Relaxed crystal structures

TiPtGe (F-43m), relaxed in PBEsol:
{"group": "F-43m", "cell": {"a": 5.92}, "sites": [["Ti", "4a", 0, 0, 0], ["Ge", "4b", 0.5, 0.5, 0.5], ["Pt", "4c", 0.25, 0.25, 0.25]]}

TiPtSi (Pnma), relaxed in r2SCAN:
{"group": "Pnma", "cell": {"a": 6.353, "b": 3.792, "c": 7.346}, "sites": [["Ti", "4c", 0.0268, 0.25, 0.674], ["Pt", "4c", 0.1478, 0.25, 0.0656], ["Si", "4c", 0.2579, 0.25, 0.3763]]}

Ti3Pt3Ge2Si (P3m1), relaxed in r2SCAN:
{"group": "P3m1", "cell": {"a": 4.185, "c": 10.261}, "sites": [["Ti", "1a", 0, 0, 0], ["Pt", "1a", 0, 0, 0.2536], ["Si", "1a", 0, 0, 0.4991], ["Ti", "1c", "2/3", "1/3", 0.3329], ["Pt", "1c", "2/3", "1/3", 0.578], ["Ge", "1c", "2/3", "1/3", 0.8307], ["Ti", "1b", "1/3", "2/3", 0.6637], ["Pt", "1b", "1/3", "2/3", 0.9153], ["Ge", "1b", "1/3", "2/3", 0.1661]]}

Ti3Pt3Sn2Ge (P3m1), relaxed in r2SCAN:
{"group": "P3m1", "cell": {"a": 4.316, "c": 10.611}, "sites": [["Ti", "1a", 0, 0, 0], ["Pt", "1a", 0, 0, 0.2572], ["Ge", "1a", 0, 0, 0.4986], ["Ti", "1c", "2/3", "1/3", 0.3366], ["Pt", "1c", "2/3", "1/3", 0.5752], ["Sn", "1c", "2/3", "1/3", 0.8278], ["Ti", "1b", "1/3", "2/3", 0.6569], ["Pt", "1b", "1/3", "2/3", 0.9144], ["Sn", "1b", "1/3", "2/3", 0.1667]]}

Ti3Pt3Sn2Si (P3m1), relaxed in r2SCAN:
{"group": "P3m1", "cell": {"a": 4.293, "c": 10.594}, "sites": [["Ti", "1a", 0, 0, 0], ["Pt", "1a", 0, 0, 0.2621], ["Si", "1a", 0, 0, 0.4974], ["Ti", "1c", "2/3", "1/3", 0.3371], ["Pt", "1c", "2/3", "1/3", 0.5715], ["Sn", "1c", "2/3", "1/3", 0.8254], ["Ti", "1b", "1/3", "2/3", 0.6544], ["Pt", "1b", "1/3", "2/3", 0.9141], ["Sn", "1b", "1/3", "2/3", 0.1668]]}

Ti3Pt3BeSb2 (P3m1), relaxed in r2SCAN:
{"group": "P3m1", "cell": {"a": 4.271, "c": 10.665}, "sites": [["Ti", "1a", 0, 0, 0], ["Pt", "1a", 0, 0, 0.2566], ["Be", "1a", 0, 0, 0.4963], ["Ti", "1c", "2/3", "1/3", 0.3489], ["Pt", "1c", "2/3", "1/3", 0.5708], ["Sb", "1c", "2/3", "1/3", 0.8185], ["Ti", "1b", "1/3", "2/3", 0.6416], ["Pt", "1b", "1/3", "2/3", 0.9183], ["Sb", "1b", "1/3", "2/3", 0.1705]]}

Ti3Pt3ZnSb2 (P3m1), relaxed in r2SCAN:
{"group": "P3m1", "cell": {"a": 4.319, "c": 10.691}, "sites": [["Ti", "1a", 0, 0, 0], ["Pt", "1a", 0, 0, 0.2498], ["Zn", "1a", 0, 0, 0.4987], ["Ti", "1c", "2/3", "1/3", 0.3496], ["Pt", "1c", "2/3", "1/3", 0.5776], ["Sb", "1c", "2/3", "1/3", 0.8236], ["Ti", "1b", "1/3", "2/3", 0.6482], ["Pt", "1b", "1/3", "2/3", 0.92], ["Sb", "1b", "1/3", "2/3", 0.172]]}

Ti3Pt3CuSb2 (P3m1), relaxed in r2SCAN:
{"group": "P3m1", "cell": {"a": 4.289, "c": 10.787}, "sites": [["Ti", "1a", 0, 0, 0], ["Pt", "1a", 0, 0, 0.2478], ["Cu", "1a", 0, 0, 0.4903], ["Ti", "1c", "2/3", "1/3", 0.3501], ["Pt", "1c", "2/3", "1/3", 0.5789], ["Sb", "1c", "2/3", "1/3", 0.8239], ["Ti", "1b", "1/3", "2/3", 0.6432], ["Pt", "1b", "1/3", "2/3", 0.9197], ["Sb", "1b", "1/3", "2/3", 0.17]]}

Ti3Pt3ZnSb2 (Imm2), relaxed in r2SCAN:
{"group": "Imm2", "cell": {"a": 4.31, "b": 13.03, "c": 6.129}, "sites": [["Zn", "2a", 0, 0, 0], ["Sb", "4d", 0, 0.3308, 0.0075], ["Ti", "2a", 0, 0, 0.4981], ["Ti", "4d", 0, 0.345, 0.5047], ["Pt", "2b", 0, 0.5, 0.2545], ["Pt", "4d", 0, 0.1632, 0.2536]]}

Ti3Pt3ZnSb2 (Cc), relaxed in r2SCAN:
{"group": "Cc", "cell": {"a": 7.519, "b": 12.984, "c": 7.48, "beta": 109.49}, "sites": [["Zn", "4a", 0, 0.0853, 0.25], ["Sb", "4a", 0.0044, 0.417, 0.2538], ["Sb", "4a", 0.0024, 0.7477, 0.2541], ["Ti", "4a", 0.2355, 0.0774, 0.0021], ["Ti", "4a", 0.2686, 0.4218, -0.0006], ["Ti", "4a", 0.2504, 0.7515, 0.0025], ["Pt", "4a", 0.3712, 0.0825, 0.3768], ["Pt", "4a", 0.3801, 0.4175, 0.3773], ["Pt", "4a", 0.3783, 0.7493, 0.377]]}
